Relaxed structures from a DFT study of Ir on Ge's site in GeSi3 (P-4m2)

They can include metastable forms and reference structures, such as a clean host or a free molecule. Learned potentials proposed many of the starting structures, and made any amorphous part.

A periodic cell (Ge11IrSi36, charge -3), relaxed in HSE06:
48
Lattice="-3.8855 -7.7711 -5.4926 3.8855 -7.7711 5.4926 -7.7711 3.8855 5.4926" pbc="T T T"
Si -3.896 -6.139 -4.086
Si -1.954 -9.745 -2.725
Si -5.802 -5.82 -2.744
Si -1.983 -5.808 -2.731
Si -1.935 -11.719 -1.424
Si -5.834 -7.773 -1.414
Si -1.913 -7.774 -1.421
Si -5.802 -3.873 -1.389
Si -1.889 -3.846 -1.419
Ge -0.032 -11.851 0.035
Ge -7.762 -7.782 0.018
Ge -3.868 -7.768 -0.019
Ge -0.004 -7.781 0.014
Ge -7.757 -3.878 -0.032
Ge -3.843 -3.879 -0.017
Si -0.014 -5.766 1.349
Si 0.013 -9.803 1.356
Si -3.887 -9.727 1.372
Si -7.785 -5.815 1.399
Si -3.889 -5.829 1.39
Si -7.803 -1.963 1.409
Si -3.863 -1.94 1.39
Si 0.052 -1.674 1.389
Si -5.806 -9.786 2.745
Si -1.934 -9.729 2.725
Si 1.922 -9.687 2.729
Si 1.895 -5.879 2.724
Si -1.948 -5.843 2.739
Si -5.83 -1.932 2.734
Si -1.891 -1.944 2.728
Si -5.843 -5.862 2.754
Si -5.865 -11.694 4.147
Si -5.876 -7.832 4.085
Si -1.984 -7.793 4.084
Si 1.972 -7.778 4.102
Si -5.835 -3.892 4.078
Si -1.958 -3.898 4.079
Si -5.818 0.021 4.08
Ge 0.001 -7.813 5.42
Ge -3.928 -7.788 5.489
Ge -3.893 -3.911 5.501
Ge 0.003 -3.924 5.481
Ge -7.745 0.153 5.52
Si -3.882 -5.853 6.913
Si 0.025 -5.889 6.861
Si -3.894 -1.963 6.913
Si -1.895 -5.802 8.221
Ir -3.907 -3.898 10.86

A periodic cell (Ge11IrSi36, charge -2, net moment 1 μB), relaxed in HSE06:
48
Lattice="-3.8855 -7.7711 -5.4926 3.8855 -7.7711 5.4926 -7.7711 3.8855 5.4926" pbc="T T T"
Si -3.851 -6.074 -4.038
Si -1.926 -9.749 -2.701
Si -5.803 -5.827 -2.736
Si -1.937 -5.804 -2.706
Si -1.924 -11.724 -1.414
Si -5.826 -7.772 -1.402
Si -1.915 -7.777 -1.404
Si -5.848 -3.882 -1.383
Si -1.918 -3.841 -1.402
Ge -0.005 -11.841 0.023
Ge -3.869 -7.775 -0.002
Ge 0.002 -7.782 0.011
Ge -7.84 -3.886 -0.038
Ge -3.876 -3.879 -0.005
Ge 0.012 -3.737 0.021
Si 0.001 -9.803 1.348
Si -0.018 -5.768 1.343
Si -3.888 -9.734 1.389
Si -7.787 -5.819 1.393
Si -3.887 -5.831 1.397
Si -7.787 -1.965 1.395
Si -3.854 -1.936 1.392
Si 0.066 -1.726 1.438
Si -5.829 -9.775 2.741
Si -1.931 -9.735 2.732
Si -5.842 -5.857 2.743
Si -1.937 -5.844 2.738
Si -5.823 -1.935 2.728
Si -1.899 -1.944 2.746
Si 2.01 -7.78 3.998
Si -5.99 -11.689 4.145
Si -5.851 -7.822 4.075
Si -1.924 -7.795 4.084
Si -5.835 -3.894 4.069
Si -1.943 -3.903 4.082
Si -5.832 0.015 4.075
Ge 0.074 -7.795 5.435
Ge -3.889 -7.8 5.467
Ir 3.782 -7.78 5.453
Ge -3.891 -3.908 5.484
Ge 0.013 -3.917 5.486
Ge -3.885 -0.003 5.492
Si -3.88 -5.862 6.877
Si 0.025 -5.87 6.877
Si -3.891 -1.955 6.88
Si -5.848 -5.838 8.181
Si -1.924 -5.812 8.219
Si -5.865 -1.962 8.178

A periodic cell (Ge11IrSi36, charge -1, net moment 2 μB), relaxed in HSE06:
48
Lattice="-3.8855 -7.7711 -5.4926 3.8855 -7.7711 5.4926 -7.7711 3.8855 5.4926" pbc="T T T"
Si -1.957 -5.821 -2.75
Si -1.949 -9.717 -2.741
Si -5.823 -5.824 -2.748
Si -1.943 -11.677 -1.414
Si -5.834 -7.765 -1.406
Si -1.934 -7.767 -1.409
Si -5.819 -3.88 -1.396
Si -1.932 -3.865 -1.413
Ge -0.01 -11.758 0.003
Ge -7.773 -7.771 0.005
Ge -3.881 -7.765 -0.007
Ge -0.002 -7.769 0.005
Ge -7.774 -3.883 -0.012
Ge -3.872 -3.877 0.001
Si -0.009 -13.769 1.394
Si 0.012 -9.754 1.389
Si -3.884 -9.712 1.393
Si -7.779 -5.822 1.398
Si -3.89 -5.827 1.397
Si 0.001 -5.788 1.383
Si -7.782 -1.947 1.396
Si -3.877 -1.933 1.398
Si 0.016 -1.783 1.389
Si -5.823 -9.737 2.748
Si -1.933 -9.721 2.74
Si -1.942 -5.824 2.74
Si 1.931 -5.838 2.739
Si -5.832 -1.938 2.739
Si -1.925 -1.935 2.741
Si -5.838 -5.836 2.75
Si -5.872 -11.667 4.128
Si -5.841 -7.792 4.084
Si -1.949 -7.774 4.081
Si 1.989 -7.764 4.123
Si -5.83 -3.885 4.086
Si -1.943 -3.886 4.087
Si -5.826 0.012 4.078
Ge -3.894 -7.776 5.487
Ge 0.008 -7.78 5.468
Ge -3.885 -3.888 5.496
Ge 0.005 -3.891 5.493
Ge -7.765 0.094 5.488
Si -3.886 -5.835 6.894
Si 0.003 -5.843 6.882
Si -3.889 -1.944 6.898
Si -5.828 -5.816 8.237
Si -1.934 -5.814 8.232
Ir -3.889 -3.886 10.932

A periodic cell (Ge11IrSi36, charge +1), relaxed in DD-RSH-CAM:
48
Lattice="-3.8855 -7.7711 -5.4926 3.8855 -7.7711 5.4926 -7.7711 3.8855 5.4926" pbc="T T T"
Ir -3.878 -7.78 -5.455
Si -5.84 -5.859 -2.765
Si -1.953 -11.661 -1.418
Si -5.824 -7.785 -1.413
Si -1.95 -7.788 -1.417
Si -5.851 -3.906 -1.423
Si -1.974 -3.911 -1.432
Ge -3.887 -7.787 0.001
Ge -7.81 -3.906 0.006
Ge -3.906 -3.902 -0.006
Si -0.01 -1.928 1.349
Si -0.014 -13.646 1.356
Si -3.888 -9.731 1.412
Si 0.013 -9.726 1.429
Si -7.767 -5.85 1.398
Si -3.88 -5.844 1.396
Si 0.016 -5.844 1.42
Si -7.765 -1.952 1.39
Si -3.885 -1.959 1.392
Si -1.94 -9.732 2.747
Si -9.722 -5.827 2.713
Si -5.822 -5.839 2.735
Si -1.935 -5.838 2.738
Si -9.718 -1.979 2.705
Si -5.827 -1.964 2.73
Si -1.946 -1.941 2.725
Si -5.849 -9.722 2.751
Si -5.929 -11.664 4.13
Si -5.801 -7.78 4.069
Si -1.905 -7.783 4.072
Si 2.052 -7.78 4.148
Si -5.826 -3.9 4.071
Si -1.933 -3.896 4.068
Si -5.823 -0.021 4.061
Ge -7.758 -7.785 5.448
Ge -7.78 -0.013 5.434
Ge -3.855 -7.788 5.479
Ge 0.04 -7.777 5.512
Ge -7.769 -3.902 5.478
Ge -3.881 -3.895 5.477
Ge -0.002 -3.889 5.491
Ge -3.889 -0.01 5.48
Si -3.884 -5.84 6.876
Si -0.019 -5.82 6.905
Si -3.882 -1.955 6.879
Si -5.796 -5.849 8.246
Si -1.976 -5.839 8.247
Si -5.796 -1.943 8.244

A periodic cell (Ge11IrSi36, net moment 1 μB), relaxed in DD-RSH-CAM:
48
Lattice="-3.8855 -7.7711 -5.4926 3.8855 -7.7711 5.4926 -7.7711 3.8855 5.4926" pbc="T T T"
Si -1.957 -9.73 -2.743
Si -5.841 -5.836 -2.73
Si -1.953 -5.833 -2.747
Si -1.924 -11.688 -1.412
Si -5.835 -7.779 -1.4
Si -1.935 -7.782 -1.41
Si -5.879 -3.886 -1.389
Si -1.968 -3.881 -1.404
Ge -3.88 -7.771 -0.008
Ir -11.623 -3.896 0.03
Ge -7.868 -3.893 -0.004
Ge -3.913 -3.887 0.009
Ge -0.011 -3.837 -0.017
Si -0.02 -13.709 1.421
Si 0.016 -9.753 1.404
Si -3.872 -9.725 1.382
Si -7.796 -5.837 1.397
Si -3.886 -5.839 1.402
Si 0.01 -5.824 1.398
Si -7.793 -1.949 1.39
Si -3.884 -1.945 1.403
Si -0.024 -1.864 1.414
Si -5.828 -9.722 2.703
Si -1.933 -9.736 2.74
Si -5.841 -5.846 2.733
Si -1.932 -5.843 2.74
Si -5.844 -1.949 2.727
Si -1.954 -1.959 2.764
Si -5.963 -11.665 4.053
Si -5.81 -7.8 4.063
Si -1.878 -7.792 4.073
Si 2.114 -7.787 4.104
Si -5.831 -3.899 4.067
Si -1.936 -3.914 4.092
Si -5.846 0.002 4.06
Ge -7.747 -7.853 5.482
Ge -3.848 -7.8 5.456
Ge 0.101 -7.793 5.475
Ge -7.766 -3.902 5.486
Ge -3.892 -3.903 5.481
Ge 0.019 -3.904 5.486
Ge -3.906 0.002 5.476
Si -3.886 -5.862 6.859
Si 0.012 -5.848 6.881
Si -3.887 -1.947 6.861
Si -5.805 -5.85 8.223
Si -1.95 -5.844 8.196
Si -5.806 -1.953 8.221

A periodic cell (Ge11IrSi36, charge -1), relaxed in DD-RSH-CAM:
48
Lattice="-3.8855 -7.7711 -5.4926 3.8855 -7.7711 5.4926 -7.7711 3.8855 5.4926" pbc="T T T"
Si -1.958 -9.722 -2.705
Si -5.847 -5.8 -2.691
Si -1.954 -5.788 -2.698
Si -1.913 -11.698 -1.412
Si -5.841 -7.759 -1.39
Si -1.92 -7.757 -1.401
Si -5.919 -3.855 -1.359
Si -1.955 -3.838 -1.378
Ge -3.86 -11.672 -0.001
Ge 0.005 -7.774 0.018
Ge -3.873 -7.748 -0.005
Ir -11.611 -3.856 0.029
Ge -7.941 -3.872 -0.011
Ge -3.923 -3.866 0.017
Ge -0.006 -3.746 0.029
Si 0.02 -9.78 1.385
Si -3.862 -9.706 1.378
Si -7.817 -5.814 1.402
Si -3.889 -5.82 1.415
Si 0.007 -5.778 1.386
Si -7.815 -1.938 1.399
Si -3.874 -1.926 1.418
Si -0.02 -13.763 1.512
Si -0.015 -1.755 1.466
Si -5.822 -9.722 2.677
Si -1.923 -9.725 2.742
Si -5.856 -5.842 2.737
Si -1.927 -5.835 2.747
Si -5.852 -1.926 2.726
Si -1.945 -1.949 2.79
Si -6.022 -11.669 3.989
Si -5.827 -7.808 4.058
Si -1.849 -7.786 4.081
Si 2.185 -7.792 4.052
Si -5.844 -3.885 4.061
Si -1.942 -3.909 4.101
Si -5.862 0.03 4.057
Ge -3.848 -7.8 5.442
Ge 0.172 -7.799 5.45
Ge -7.752 -7.919 5.514
Ge -3.905 -3.901 5.481
Ge -3.918 0.018 5.48
Si -3.887 -5.869 6.85
Si 0.038 -5.864 6.869
Si -3.896 -1.934 6.856
Si -5.812 -5.838 8.203
Si -1.931 -5.836 8.16
Si -5.817 -1.96 8.212

A periodic cell (Ge11IrSi36, charge -3), relaxed in DD-RSH-CAM:
48
Lattice="-3.8855 -7.7711 -5.4926 3.8855 -7.7711 5.4926 -7.7711 3.8855 5.4926" pbc="T T T"
Si -3.894 -6.14 -4.085
Si -1.956 -9.745 -2.725
Si -5.8 -5.82 -2.749
Si -1.985 -5.807 -2.731
Si -1.938 -11.722 -1.432
Si -5.831 -7.771 -1.422
Si -1.913 -7.773 -1.426
Si -5.806 -3.872 -1.396
Si -1.89 -3.843 -1.426
Ge -0.034 -11.853 0.034
Ge -7.76 -7.783 0.018
Ge -3.868 -7.767 -0.018
Ge -0.003 -7.781 0.014
Ge -7.76 -3.876 -0.031
Ge -3.845 -3.88 -0.019
Si 0.013 -9.804 1.361
Si -3.89 -9.728 1.379
Si -7.787 -5.815 1.405
Si -3.89 -5.828 1.395
Si -0.015 -5.765 1.353
Si -7.805 -1.961 1.415
Si -3.862 -1.942 1.394
Si 0.054 -1.674 1.39
Si -1.934 -9.728 2.725
Si 1.923 -9.683 2.729
Si 1.894 -5.883 2.725
Si -1.949 -5.845 2.739
Si -5.829 -1.931 2.733
Si -1.889 -1.942 2.724
Si -5.808 -9.791 2.75
Si -5.843 -5.863 2.754
Si -5.878 -7.832 4.08
Si -1.977 -7.793 4.08
Si 1.982 -7.779 4.102
Si -5.834 -3.892 4.071
Si -1.958 -3.898 4.07
Si -5.816 0.022 4.075
Si -5.876 -11.693 4.155
Ge 0.01 -7.815 5.422
Ge -3.926 -7.788 5.487
Ge -3.892 -3.911 5.5
Ge 0 -3.923 5.48
Ge -7.745 0.153 5.517
Si -3.882 -5.853 6.917
Si 0.022 -5.888 6.866
Si -3.895 -1.963 6.918
Si -1.898 -5.796 8.225
Ir -3.909 -3.9 10.871

A periodic cell (Ge11IrSi36, charge -2, net moment 1 μB), relaxed in DD-RSH-CAM:
48
Lattice="-3.8855 -7.7711 -5.4926 3.8855 -7.7711 5.4926 -7.7711 3.8855 5.4926" pbc="T T T"
Si -3.852 -6.077 -4.037
Si -1.93 -9.75 -2.702
Si -5.801 -5.826 -2.738
Si -1.941 -5.802 -2.707
Si -1.925 -11.727 -1.422
Si -5.824 -7.772 -1.409
Si -1.914 -7.776 -1.411
Si -5.854 -3.881 -1.387
Si -1.92 -3.838 -1.408
Ge -0.006 -11.843 0.022
Ge -3.868 -7.774 -0.002
Ge 0.003 -7.782 0.012
Ge -7.848 -3.885 -0.037
Ge -3.88 -3.88 -0.006
Ge 0.011 -3.735 0.019
Si -0.018 -5.766 1.348
Si 0.002 -9.805 1.353
Si -3.889 -9.733 1.395
Si -7.789 -5.82 1.398
Si -3.887 -5.83 1.402
Si -7.79 -1.963 1.4
Si -3.853 -1.937 1.396
Si 0.065 -1.724 1.439
Si -5.83 -9.778 2.743
Si -1.931 -9.734 2.732
Si -5.843 -5.857 2.743
Si -1.937 -5.846 2.739
Si -5.823 -1.934 2.726
Si -1.897 -1.944 2.744
Si 2.028 -7.781 4.001
Si -6.001 -11.688 4.146
Si -5.851 -7.823 4.07
Si -1.915 -7.795 4.081
Si -5.835 -3.893 4.063
Si -1.944 -3.904 4.075
Si -5.832 0.016 4.068
Ge 0.087 -7.797 5.435
Ge -3.886 -7.8 5.465
Ir 3.786 -7.781 5.463
Ge -3.891 -3.909 5.484
Ge 0.012 -3.917 5.486
Ge -3.884 -0.004 5.492
Si -3.88 -5.863 6.881
Si 0.024 -5.87 6.882
Si -3.891 -1.956 6.885
Si -5.847 -5.834 8.182
Si -1.925 -5.808 8.221
Si -5.865 -1.967 8.18

A periodic cell (Ge11IrSi36, charge -1, net moment 2 μB), relaxed in DD-RSH-CAM:
48
Lattice="-3.8855 -7.7711 -5.4926 3.8855 -7.7711 5.4926 -7.7711 3.8855 5.4926" pbc="T T T"
Si -5.821 -5.824 -2.752
Si -1.96 -5.821 -2.753
Si -1.953 -9.716 -2.743
Si -1.944 -11.678 -1.421
Si -5.834 -7.764 -1.412
Si -1.934 -7.767 -1.416
Si -5.822 -3.881 -1.401
Si -1.933 -3.864 -1.42
Ge -0.012 -11.759 0.003
Ge -7.772 -7.772 0.006
Ge -3.88 -7.765 -0.007
Ge -0.002 -7.77 0.005
Ge -7.779 -3.882 -0.012
Ge -3.873 -3.878 -0.001
Si -0.009 -13.773 1.393
Si 0.013 -9.755 1.395
Si -3.886 -9.712 1.4
Si -7.781 -5.822 1.403
Si -3.89 -5.827 1.403
Si 0.002 -5.786 1.389
Si -7.784 -1.946 1.401
Si -3.876 -1.933 1.401
Si 0.016 -1.778 1.386
Si -1.934 -9.721 2.74
Si -5.839 -5.837 2.75
Si -1.941 -5.825 2.74
Si 1.932 -5.843 2.742
Si -5.831 -1.937 2.738
Si -1.922 -1.934 2.738
Si -5.824 -9.741 2.752
Si -5.885 -11.666 4.133
Si -5.842 -7.793 4.079
Si -1.945 -7.775 4.078
Si 2.003 -7.766 4.126
Si -5.83 -3.884 4.08
Si -1.943 -3.885 4.08
Si -5.825 0.013 4.072
Ge -3.892 -7.775 5.486
Ge 0.016 -7.78 5.467
Ge -3.885 -3.889 5.496
Ge 0.004 -3.891 5.493
Ge -7.765 0.095 5.487
Si -3.886 -5.835 6.9
Si 0.002 -5.843 6.888
Si -3.889 -1.945 6.905
Si -5.827 -5.813 8.239
Si -1.935 -5.809 8.235
Ir -3.889 -3.886 10.939
